Relaxed point defects in K2SnP2 (Ibam)

Each is one defect in a periodic cell, named by the atoms that it adds and removes. Nearby atoms may have rearranged, and its site needn't be the most stable one. Unless it was free, the lattice is the bulk crystal's, which may come from another functional.

One interstitial F atom (FK20P20Sn10, charge +1), loosely relaxed in r2SCAN+rVV10:
51
Lattice="3.5375 -6.5359 10.0077 3.5375 6.5359 10.0077 -10.6126 -6.5359 3.3359" pbc="T T T"
Sn 0.092 -0.263 1.836
K -6.393 -4.84 3.377
K -2.576 -1.937 3.483
F -8.87 -6.024 4.037
Sn 0.056 0.064 5.056
P -1.389 -1.231 6.641
P -4.819 -5.097 6.695
K -1.11 -4.489 6.733
K -4.616 -1.894 6.663
P 1.366 1.407 6.722
P -9.164 -7.954 6.841
K -8.068 -4.607 6.862
Sn -3.5 -6.472 8.362
Sn -0.011 0.037 8.37
P -4.869 -7.878 9.933
K -8.149 -8.379 10
K -2.369 -1.924 10.035
P 1.235 -1.384 10.045
P -5.614 -1.334 9.974
P -1.305 1.439 10.02
K 2.466 1.827 10.041
P -2.2 -5.171 10.108
K -5.927 -4.595 10.076
P 2.4 5.08 10.053
K 1.032 -4.69 10.16
P -7.053 -10.847 11.497
Sn -3.572 -6.614 11.687
Sn -0.024 0.063 11.705
P 2.431 -5.125 13.21
P 1.376 1.406 13.326
K 4.625 1.9 13.33
K -6.072 -8.494 13.417
P -2.317 -8.042 13.372
P -4.917 -5.258 13.361
K -1.06 -4.666 13.35
K -4.493 -2.018 13.407
K 2.427 -1.85 13.351
P -1.286 -1.341 13.399
Sn -3.562 -6.576 15.019
Sn 0.039 0.097 15.022
P -2.166 -5.164 16.61
K 4.605 -1.908 16.593
K 1.13 -4.509 16.701
K -2.349 -1.88 16.701
P 1.396 -1.256 16.685
P 5.658 1.316 16.701
P -4.868 -7.885 16.763
Sn -3.464 -6.492 18.327
K -0.915 -4.551 19.684
K 2.516 -1.866 20.015
Sn -3.439 -6.698 21.698

One interstitial F atom (FK48P48Sn24, charge -1), relaxed in r2SCAN+rVV10:
121
Lattice="10.6126 -6.5359 -10.0077 -10.6126 -6.5359 -10.0077 7.075 13.0719 -6.6718" pbc="T T T"
Sn 7.088 -0.002 -25.031
K 9.555 1.908 -23.373
K 4.633 -1.9 -23.295
P 5.768 1.34 -23.342
Sn 3.541 -6.522 -21.674
Sn 7.174 -0.004 -21.701
P 5.997 -1.471 -20.062
P 1.064 1.46 -20.052
K 1.106 -8.438 -20.004
P 2.253 -5.117 -20.009
K 6.013 -4.661 -20.004
P 8.487 1.363 -20.032
K 11.719 1.931 -20.022
K 2.582 -1.709 -19.915
K 4.488 1.708 -19.885
Sn 3.547 -6.514 -18.342
Sn -0.094 -0.016 -18.348
F 3.52 -0.006 -18.331
Sn 7.152 -0.004 -18.347
K 4.489 -1.718 -16.778
K 2.561 1.697 -16.768
K -1.074 -8.492 -16.665
P 2.233 -7.907 -16.68
P -2.204 -5.225 -16.67
P 4.841 -5.119 -16.674
K 1.071 -4.673 -16.682
K 8.14 -4.599 -16.696
K -2.485 -1.973 -16.705
P 8.485 -1.378 -16.668
P -1.436 1.345 -16.665
P 12.836 1.37 -16.682
K 9.55 1.926 -16.684
K -1.085 4.578 -16.7
K 6.014 4.648 -16.702
K 13.063 4.635 -16.664
P 2.227 5.099 -16.689
P 9.306 5.172 -16.701
P 16.345 5.191 -16.691
P 1.058 -1.491 -16.639
P 5.993 1.466 -16.637
Sn -3.544 -6.589 -15.016
Sn 3.547 -6.523 -15.012
Sn -0.126 -0.03 -14.999
Sn 7.173 -0.004 -15.001
Sn 3.53 6.498 -15.032
Sn 10.606 6.549 -15.019
P -2.236 -7.976 -13.354
P 4.897 -7.875 -13.353
P -4.863 -5.202 -13.352
P 9.271 -5.162 -13.358
K -1.111 -4.631 -13.368
K 5.987 -4.579 -13.363
K 2.437 -1.917 -13.408
P 5.76 -1.336 -13.355
P 1.293 1.321 -13.367
K 4.614 1.886 -13.406
K 1.101 4.576 -13.377
K 8.145 4.583 -13.376
P -2.139 5.182 -13.414
P 2.218 7.89 -13.368
P 9.2 7.878 -13.407
K 5.956 8.437 -13.362
K 1.081 -8.482 -13.337
K -6.025 -8.432 -13.346
P 2.194 -5.183 -13.343
K -4.651 -1.935 -13.336
K 9.556 -1.919 -13.327
P -1.412 -1.378 -13.27
P 12.831 -1.365 -13.331
P 8.479 1.343 -13.285
P -5.748 1.365 -13.35
K -2.463 1.94 -13.318
K 11.725 1.955 -13.312
P 4.853 5.149 -13.346
P 11.93 5.206 -13.335
K 13.064 8.441 -13.273
Sn -3.543 -6.589 -11.689
Sn 3.552 -6.527 -11.683
Sn -0.012 -0.025 -11.673
Sn 7.091 0.001 -11.67
Sn 3.526 6.523 -11.687
Sn 10.506 6.53 -11.69
P -9.282 -5.162 -10.03
P -2.23 -5.194 -10.028
P 4.879 -5.166 -10.012
K -5.984 -4.653 -10.021
K 1.068 -4.634 -10.024
K 8.156 -4.616 -9.989
K -2.456 -1.931 -10.01
K 4.612 -1.921 -10.031
P -5.759 -1.377 -10
P 1.33 -1.381 -10.003
P 8.422 -1.371 -10.001
P -1.314 1.348 -9.99
P 5.738 1.338 -9.997
K 2.447 1.888 -10.03
K 9.561 1.924 -9.988
K -1.072 4.59 -10.02
K 5.962 4.597 -10.027
P 2.21 5.151 -10.018
P 9.191 5.152 -10.031
P 4.838 7.902 -10.017
K 8.125 8.461 -10.011
Sn 0.005 -0.017 -8.333
Sn 7.075 -0.03 -8.339
Sn 3.528 6.523 -8.347
K 2.44 -1.954 -6.673
K -4.636 -1.911 -6.675
P -1.349 -1.366 -6.67
P 5.72 -1.386 -6.686
P 1.351 1.341 -6.671
K 4.626 1.876 -6.673
K 1.099 4.6 -6.675
P 4.837 5.143 -6.676
K 5.958 8.456 -6.67
Sn -0.012 0.005 -5.012
Sn 3.535 6.531 -5.004
K -2.445 -1.907 -3.333
P 1.31 -1.356 -3.342
K 2.453 1.91 -3.339
Sn -0.011 0.015 -1.677

One interstitial F atom (FK48P48Sn24, atomic moments summing to 0.5 μB), relaxed in r2SCAN+rVV10:
121
Lattice="10.6126 -6.5359 -10.0077 -10.6126 -6.5359 -10.0077 7.075 13.0719 -6.6718" pbc="T T T"
Sn 7.097 0 -25.027
K 9.582 1.918 -23.385
K 4.638 -1.908 -23.303
P 5.776 1.339 -23.334
Sn 3.544 -6.524 -21.671
Sn 7.18 0.006 -21.695
P 5.993 -1.466 -20.057
K 1.116 -8.443 -20.005
P 2.254 -5.124 -20.001
K 6.01 -4.671 -20.001
P 1.077 1.449 -20.045
P 8.503 1.357 -20.019
K 11.742 1.931 -20.025
K 2.577 -1.742 -19.907
K 4.5 1.715 -19.89
Sn 3.551 -6.519 -18.337
Sn -0.099 -0.018 -18.345
F 3.524 -0.016 -18.336
Sn 7.163 -0.008 -18.345
K 4.495 -1.743 -16.781
K 2.564 1.714 -16.777
K -1.064 -8.491 -16.659
P 2.235 -7.905 -16.671
P -2.197 -5.23 -16.674
P 4.844 -5.122 -16.668
K 1.069 -4.682 -16.681
K 8.141 -4.611 -16.687
K -2.496 -1.981 -16.682
P 8.488 -1.383 -16.667
P -1.435 1.341 -16.668
P 12.842 1.366 -16.68
K 9.574 1.923 -16.676
K -1.071 4.579 -16.698
K 6.013 4.647 -16.701
K 13.079 4.626 -16.668
P 2.236 5.096 -16.69
P 9.311 5.173 -16.687
P 16.355 5.188 -16.678
P 1.073 -1.481 -16.64
P 5.987 1.447 -16.634
Sn -3.536 -6.592 -15.017
Sn 3.55 -6.523 -15.006
Sn -0.117 -0.019 -14.995
Sn 7.173 -0.023 -14.995
Sn 3.539 6.494 -15.031
Sn 10.619 6.547 -15.014
P -2.23 -7.981 -13.357
P -4.853 -5.207 -13.354
K -1.109 -4.633 -13.365
K 5.994 -4.584 -13.359
K 2.441 -1.931 -13.392
P 5.753 -1.34 -13.355
P 1.301 1.318 -13.368
K 4.61 1.894 -13.387
K 1.117 4.577 -13.371
K 8.138 4.577 -13.38
P -2.129 5.193 -13.397
P 2.23 7.887 -13.37
P 9.208 7.87 -13.392
K 5.951 8.438 -13.359
K 1.084 -8.481 -13.341
K -6.016 -8.427 -13.341
P 4.899 -7.874 -13.344
P 2.196 -5.186 -13.333
P 9.277 -5.169 -13.348
K -4.658 -1.94 -13.33
K 9.573 -1.931 -13.315
P -1.408 -1.371 -13.281
P 12.833 -1.366 -13.325
P 8.478 1.331 -13.291
P -5.747 1.365 -13.345
K -2.472 1.946 -13.305
K 11.738 1.949 -13.311
P 4.862 5.146 -13.345
P 11.941 5.207 -13.322
K 13.082 8.448 -13.277
Sn -3.536 -6.593 -11.689
Sn 3.558 -6.527 -11.676
Sn -0.007 -0.028 -11.669
Sn 7.088 -0.007 -11.666
Sn 3.535 6.522 -11.685
Sn 10.513 6.518 -11.686
P -9.269 -5.168 -10.021
P -2.22 -5.201 -10.03
P 4.889 -5.169 -10.002
K -5.967 -4.65 -10.017
K 1.07 -4.633 -10.022
K 8.163 -4.623 -9.99
K -2.456 -1.944 -10
K 4.613 -1.928 -10.016
P -5.756 -1.378 -9.995
P 1.335 -1.382 -10.005
P 8.424 -1.377 -10.006
P -1.313 1.341 -9.993
P 5.741 1.333 -9.998
K 2.454 1.89 -10.019
K 9.57 1.914 -9.984
K -1.041 4.584 -10.013
K 5.953 4.594 -10.019
P 2.221 5.146 -10.019
P 9.193 5.15 -10.024
P 4.841 7.902 -10.012
K 8.108 8.466 -10.015
Sn 0.008 -0.021 -8.329
Sn 7.079 -0.033 -8.338
Sn 3.532 6.518 -8.344
K 2.444 -1.953 -6.669
K -4.63 -1.917 -6.673
P -1.343 -1.368 -6.666
P 5.725 -1.389 -6.686
P 1.353 1.336 -6.669
K 4.626 1.874 -6.666
K 1.116 4.594 -6.669
P 4.838 5.138 -6.67
K 5.948 8.451 -6.666
Sn -0.005 0 -5.004
Sn 3.538 6.527 -5
K -2.443 -1.912 -3.332
P 1.32 -1.359 -3.335
K 2.463 1.912 -3.334
Sn -0.001 0.01 -1.67
